Relaxed surfaces of VP (P63/mmc)

Miller indices refer to the conventional cell with roughly a = 3.2 Å, c = 6.2 Å. A slab's termination, or an adsorbate's site, needn't be the most stable one. Unless it was free, the lattice is the bulk crystal's, which may come from another functional.

A (0001) slab (16 P and 16 V atoms), relaxed in r2SCAN:
32
Lattice="5.6765 0 0 0 6.5153 0 0 0 26.6677" pbc="T T F"
P 3.804 3.142 7.32
P 0.966 5.002 7.32
V 5.553 3.425 8.782
V 2.714 4.719 8.782
V 2.948 1.688 8.866
V 0.11 6.456 8.866
P 1.831 3.194 10.247
P 4.669 4.95 10.247
P 4.785 1.632 10.252
P 1.947 6.512 10.252
V 0.018 0.005 11.829
V 2.856 1.624 11.829
V 5.66 3.279 11.825
V 2.822 4.865 11.825
P 0.945 1.634 13.327
P 3.783 3.252 13.34
P 0.945 4.892 13.34
P 3.783 6.51 13.327
V 5.66 0.022 14.843
V 2.822 1.607 14.843
V 0.018 3.263 14.838
V 2.856 4.881 14.838
P 4.669 1.692 16.421
P 1.947 3.255 16.415
P 4.785 4.89 16.415
P 1.831 6.452 16.421
V 0.11 3.198 17.802
V 2.948 4.946 17.802
V 5.553 0.167 17.886
V 2.714 1.462 17.886
P 0.966 1.744 19.347
P 3.804 6.4 19.347

A (10-12) slab (12 P and 12 V atoms), relaxed in r2SCAN:
24
Lattice="3.2577 0 0 0 8.2989 0 0 0 25.5995" pbc="T T F"
P 0 7.649 7.224
V 0 1.741 7.803
P 0 4.123 7.796
V 1.629 5.983 7.752
P 1.629 1.217 9.379
V 1.629 3.608 9.609
V 0 7.738 9.678
P 1.629 6.013 10.056
P 0 3.18 11.382
V 1.629 1.445 11.793
V 0 5.571 11.799
P 0 7.97 12.105
P 1.629 5.087 13.495
V 0 3.312 13.806
V 1.629 7.485 13.8
P 1.629 1.577 14.218
P 0 7.043 15.543
V 1.629 5.319 15.921
V 0 1.15 15.99
P 0 3.541 16.22
P 1.629 0.634 17.804
V 1.629 3.017 17.797
V 0 7.074 17.847
P 1.629 5.408 18.375

A (11-24) slab (20 P and 20 V atoms), relaxed in r2SCAN:
40
Lattice="5.6765 0 0 0 8.8937 0 0 0 24.5385" pbc="T T F"
P 0.896 4.273 7.173
P 4.78 8.72 7.173
V 5.525 2.05 7.413
V 0.152 6.497 7.413
P 3.673 3.11 8.316
P 2.003 7.557 8.316
V 2.993 0.799 8.492
V 2.683 5.246 8.492
P 0.989 1.889 9.429
P 4.688 6.336 9.429
V 5.599 4.134 9.472
V 0.077 8.581 9.472
P 3.82 0.671 10.631
V 2.86 2.914 10.613
P 1.857 5.118 10.631
V 2.816 7.36 10.613
V 0.036 1.747 11.698
P 4.743 3.954 11.705
V 5.641 6.194 11.698
P 0.934 8.401 11.705
V 2.802 0.529 12.841
P 1.904 2.768 12.833
V 2.874 4.975 12.841
P 3.772 7.215 12.833
P 4.695 1.604 13.907
V 0.022 3.809 13.926
P 0.982 6.051 13.907
V 5.655 8.255 13.926
P 1.85 0.386 15.11
V 2.761 2.588 15.067
P 3.827 4.833 15.11
V 2.915 7.035 15.067
V 5.522 1.476 16.046
V 0.155 5.923 16.046
P 0.835 3.612 16.222
P 4.841 8.059 16.222
V 2.99 0.226 17.126
V 2.687 4.672 17.126
P 3.734 2.449 17.365
P 1.942 6.896 17.365

A (30-34) slab (28 P and 28 V atoms), relaxed in r2SCAN:
56
Lattice="3.2577 0 0 0 21.418 0 0 0 26.5968" pbc="T T F"
P 1.629 14.654 7.275
P 1.629 18.189 7.251
V 0 16.442 7.425
V 1.629 20.418 8.28
P 1.629 1.326 8.74
P 1.629 4.862 8.861
V 0 13.893 8.894
V 0 3.141 9.055
P 0 16.078 9.71
V 1.629 17.826 9.688
P 0 19.601 9.727
V 1.629 7.073 9.89
P 1.629 9.396 10.346
V 0 0.467 10.42
P 1.629 12.936 10.384
V 0 11.189 10.612
P 0 2.727 11.323
V 1.629 4.481 11.295
P 0 6.272 11.344
V 1.629 15.229 11.307
V 0 8.567 12.014
P 1.629 17.525 12.092
V 0 19.329 12.133
P 1.629 21.111 12.065
V 1.629 12.628 12.836
V 1.629 1.954 12.942
P 0 10.842 12.924
P 0 14.429 12.872
P 1.629 4.245 13.726
P 1.629 7.831 13.674
V 0 16.72 13.654
V 0 6.046 13.762
P 0 1.148 14.505
P 0 18.981 14.531
V 1.629 20.762 14.463
V 1.629 10.106 14.583
V 0 3.445 15.29
P 1.629 12.401 15.253
V 0 14.192 15.302
P 1.629 15.947 15.273
V 1.629 7.484 15.986
P 0 5.737 16.213
V 1.629 18.207 16.176
P 0 9.278 16.251
V 0 11.6 16.708
V 0 0.847 16.908
P 1.629 2.596 16.887
P 1.629 20.49 16.869
V 1.629 15.533 17.541
V 1.629 4.781 17.704
P 0 13.811 17.736
P 0 17.348 17.856
V 0 19.674 18.315
V 1.629 2.232 19.172
P 0 0.485 19.345
P 0 4.019 19.323

A (30-34) slab (28 P and 28 V atoms), relaxed in r2SCAN:
56
Lattice="3.2577 0 0 0 21.418 0 0 0 24.9923" pbc="T T F"
P 0 16.133 7.302
P 0 19.603 7.256
V 1.629 17.842 7.431
V 1.629 7.255 7.478
P 1.629 9.501 7.97
P 1.629 12.951 8.036
V 0 0.419 8.257
V 0 11.279 8.272
P 0 2.74 8.74
P 0 6.273 8.831
V 1.629 15.244 8.835
V 1.629 4.524 8.975
V 0 8.58 9.634
P 1.629 17.541 9.709
V 0 19.286 9.7
P 1.629 21.073 9.731
V 1.629 1.941 10.453
P 0 10.89 10.51
V 1.629 12.683 10.494
P 0 14.473 10.456
P 1.629 4.229 11.294
V 0 6.031 11.299
P 1.629 7.821 11.268
V 0 16.737 11.326
P 0 1.171 12.092
V 1.629 10.08 12.107
P 0 19.026 12.104
V 1.629 20.814 12.144
V 0 14.144 12.849
V 0 3.46 12.886
P 1.629 12.369 12.901
P 1.629 15.932 12.889
P 0 5.72 13.724
V 1.629 7.509 13.693
P 0 9.311 13.699
V 1.629 18.221 13.666
V 0 0.857 14.499
P 1.629 2.65 14.483
V 0 11.6 14.539
P 1.629 20.485 14.537
P 0 13.885 15.262
V 1.629 15.672 15.293
P 0 17.417 15.283
V 1.629 4.96 15.359
V 0 9.016 16.018
P 1.629 7.267 16.162
V 0 19.714 16.158
P 1.629 10.8 16.253
V 1.629 2.261 16.721
V 1.629 13.121 16.736
P 0 0.59 16.957
P 0 4.04 17.023
V 0 6.286 17.515
V 0 17.116 17.562
P 1.629 15.355 17.736
P 1.629 18.825 17.691

A (11-23) slab (36 P and 36 V atoms), relaxed in r2SCAN:
72
Lattice="5.6765 0 0 0 15.5598 0 0 0 25.9671" pbc="T T F"
P 3.865 12.152 7.542
V 3.082 14.295 7.469
P 1.23 4.326 7.701
P 4.813 0.184 8.012
V 5.6 2.405 8.048
V 2.681 10.114 8.069
P 1.878 7.92 8.151
V 2.755 5.725 8.687
V 5.554 13.461 8.667
P 3.703 3.559 8.808
P 0.833 11.315 8.801
V 2.96 1.294 9.248
V 0.111 9.056 9.301
P 4.789 6.926 9.39
P 1.857 14.689 9.393
V 5.629 4.719 9.791
V 2.767 12.473 9.809
P 0.993 2.486 10.108
P 3.815 10.266 10.089
V 5.675 0.311 10.419
V 2.892 8.095 10.42
P 1.868 5.869 10.778
P 4.693 13.643 10.777
V 2.868 3.671 11.113
V 0.012 11.455 11.096
P 3.799 1.468 11.407
P 0.97 9.238 11.42
V 5.639 7.061 11.708
V 2.807 14.838 11.714
P 4.746 4.863 12.036
P 1.895 12.639 12.031
V 0.02 2.667 12.346
V 2.862 10.45 12.339
P 0.933 0.462 12.652
P 3.775 8.242 12.658
V 2.845 6.041 12.99
V 5.67 13.825 12.977
P 1.906 3.845 13.315
P 4.74 11.624 13.309
V 2.819 1.639 13.621
V 5.653 9.416 13.629
P 0.943 7.227 13.936
P 3.769 15.003 13.931
V 0.032 5.028 14.254
V 2.876 12.805 14.259
P 1.868 10.628 14.547
P 4.716 2.838 14.56
V 5.647 0.636 14.854
V 2.826 8.411 14.872
P 3.822 6.223 15.191
P 0.971 13.997 15.19
V 2.841 3.995 15.549
V 5.624 11.771 15.548
P 1.846 1.82 15.86
P 4.701 9.6 15.879
V 0.072 7.393 16.158
V 2.886 15.147 16.177
P 0.981 5.177 16.574
P 3.727 12.94 16.578
V 5.555 3.012 16.719
V 2.728 10.81 16.666
P 4.812 0.747 17.16
P 2.005 8.551 17.166
V 2.962 6.405 17.301
V 0.084 14.141 17.28
P 0.961 11.946 17.816
V 2.916 1.901 17.92
V 0.157 9.752 17.899
P 3.702 4.123 17.956
P 1.609 15.54 18.267
P 4.651 7.714 18.426
V 5.433 5.571 18.499
